Relaxed crystal structures

ZrTaC2 (P4/mmm), relaxed in r2SCAN:
{"group": "P4/mmm", "cell": {"a": 3.239, "c": 4.565}, "sites": [["Zr", "1a", 0, 0, 0], ["Ta", "1d", 0.5, 0.5, 0.5], ["C", "1b", 0, 0, 0.5], ["C", "1c", 0.5, 0.5, 0]]}
